Relaxed structures: Cc Cu2SiSe3(010) on F-43m AlP(110)

1 cell of Cu2SiSe3(010) on 2 of AlP(110), with [100] along [1-1-2]; the film is strained by +1.2% and −0.7% in the plane and −0.3% along its normal. The learned potential PET-MAD placed the film on the substrate, for up to three pairs of terminations. DFT then relaxed up to 6 Å on each side of the interface, with the rest of the substrate held and the rest of the film rigid, and the same atoms of each slab alone.

The interface (20 Al, 16 Cu, 20 P, 24 Se and 8 Si atoms), relaxed in r2SCAN+rVV10:
88
Lattice="3.8633 5.4636 0 -3.8633 5.4636 0 0 0 56" pbc="T T F"
P -0.005 1.223 7.458
P -0.005 6.686 7.458
Al -1.936 7.79 8.066
Al 1.927 7.79 8.066
Al -0.001 0.003 9.481
Al -0.001 5.466 9.481
P -1.934 4.099 9.575
P 1.93 4.099 9.575
P 0 1.342 11.474
P 0 6.806 11.474
Al -1.93 8.181 11.513
Al 1.933 8.181 11.513
Al 0 0 13.42
P -1.932 4.098 13.42
P 1.932 4.098 13.42
Al 0 5.464 13.42
P 0 1.366 15.352
Al -1.932 2.732 15.352
Al 1.932 2.732 15.352
P 0 6.83 15.352
Al 0 0 17.284
P -1.932 4.098 17.284
P 1.932 4.098 17.284
Al 0 5.464 17.284
P 0 1.366 19.215
Al -1.932 2.732 19.215
Al 1.932 2.732 19.215
P 0 6.83 19.215
P 1.93 4.097 21.135
Al 0.004 5.463 21.146
Al 3.857 5.461 21.141
P -1.932 4.096 21.16
P 0.017 1.368 23.064
Al 1.93 2.767 23.093
P -0.021 6.83 23.078
Al 1.93 8.166 23.076
P 1.93 4.043 25.037
P -1.938 4.103 25.039
Al 0.083 5.423 24.97
Al 3.772 5.425 24.952
Se -0.053 1.373 26.935
Si -1.93 2.748 26.861
Cu 1.934 2.771 26.857
Se 0.054 6.827 26.973
Se -1.938 4.02 28.733
Cu -0.006 10.856 28.843
Se 1.949 3.979 28.937
Cu 0.024 5.373 28.907
Cu -1.869 2.716 30.724
Se 0.033 1.281 30.8
Si 1.8 2.679 30.775
Se -0.045 6.833 30.832
Se -1.866 4.003 32.741
Se 1.886 4.094 32.677
Si -0.118 5.418 32.743
Cu -3.783 5.424 32.767
Se 0.011 6.727 34.579
Cu -1.912 8.123 34.614
Cu 1.948 8.124 34.725
Se 0.011 1.264 34.76
Se 1.993 4.001 36.597
Cu 0.079 5.425 36.572
Si 3.741 5.416 36.594
Se -1.977 4.097 36.66
Se -0.045 1.363 38.502
Se 0.066 6.735 38.566
Si 1.814 8.15 38.569
Cu -1.851 8.156 38.593
Se -1.921 3.995 40.404
Cu 0.02 10.855 40.439
Se 1.943 3.996 40.585
Cu 0.016 5.392 40.55
Se 0.061 1.269 42.422
Cu -1.853 2.693 42.397
Si 1.809 2.684 42.419
Se -0.045 6.829 42.485
Se 1.881 4.092 44.329
Se -1.86 4.011 44.376
Cu -3.777 5.436 44.437
Si -0.108 5.439 44.403
Se 0.021 6.758 46.211
Cu 1.913 2.707 46.344
Se -0.04 1.272 46.438
Cu -1.936 2.838 46.478
Cu -0.02 4.831 47.571
Si 0.013 10.372 47.719
Se 2.012 3.937 48.421
Se -2.003 4.02 48.566

The strained slab of Cc Cu2SiSe3(010) alone (16 Cu, 24 Se and 8 Si atoms), relaxed in r2SCAN+rVV10:
48
Lattice="3.8633 5.4636 0 -3.8633 5.4636 0 0 0 35.84" pbc="T T F"
Se -0.062 1.304 6.927
Se 0.091 6.653 7.103
Cu -1.933 7.576 7.897
Si 1.958 7.616 7.855
Cu -0.068 0.135 9.003
Se -2.003 4.041 9.066
Cu -0.023 5.413 9.166
Se 1.944 4.017 9.293
Se 0.053 1.278 11.127
Cu -1.858 2.718 11.05
Si 1.809 2.705 11.114
Se -0.054 6.826 11.175
Se 1.883 4.098 13.021
Se -1.869 4.006 13.086
Cu -3.785 5.427 13.112
Si -0.12 5.421 13.088
Se 0.008 6.73 14.924
Cu -1.915 8.127 14.958
Se 0.009 1.267 15.105
Cu 1.945 8.127 15.07
Se 1.99 4.004 16.942
Cu 0.076 5.428 16.916
Si 3.738 5.419 16.939
Se -1.979 4.1 17.004
Se -0.048 1.366 18.846
Se 0.063 6.738 18.911
Cu -1.854 8.159 18.937
Si 1.811 8.153 18.913
Se -1.924 3.998 20.749
Cu 0.017 10.858 20.783
Se 1.94 3.999 20.93
Cu 0.013 5.395 20.895
Cu -1.856 2.696 22.741
Se 0.059 1.272 22.767
Si 1.807 2.688 22.764
Se -0.048 6.832 22.829
Se -1.863 4.014 24.721
Se 1.879 4.095 24.674
Si -0.111 5.442 24.748
Cu -3.78 5.439 24.782
Se 0.018 6.761 26.556
Cu 1.91 2.71 26.689
Se -0.042 1.275 26.783
Cu -1.939 2.841 26.823
Cu -0.022 4.834 27.916
Si 0.011 10.375 28.064
Se 2.009 3.94 28.766
Se -2.006 4.023 28.911
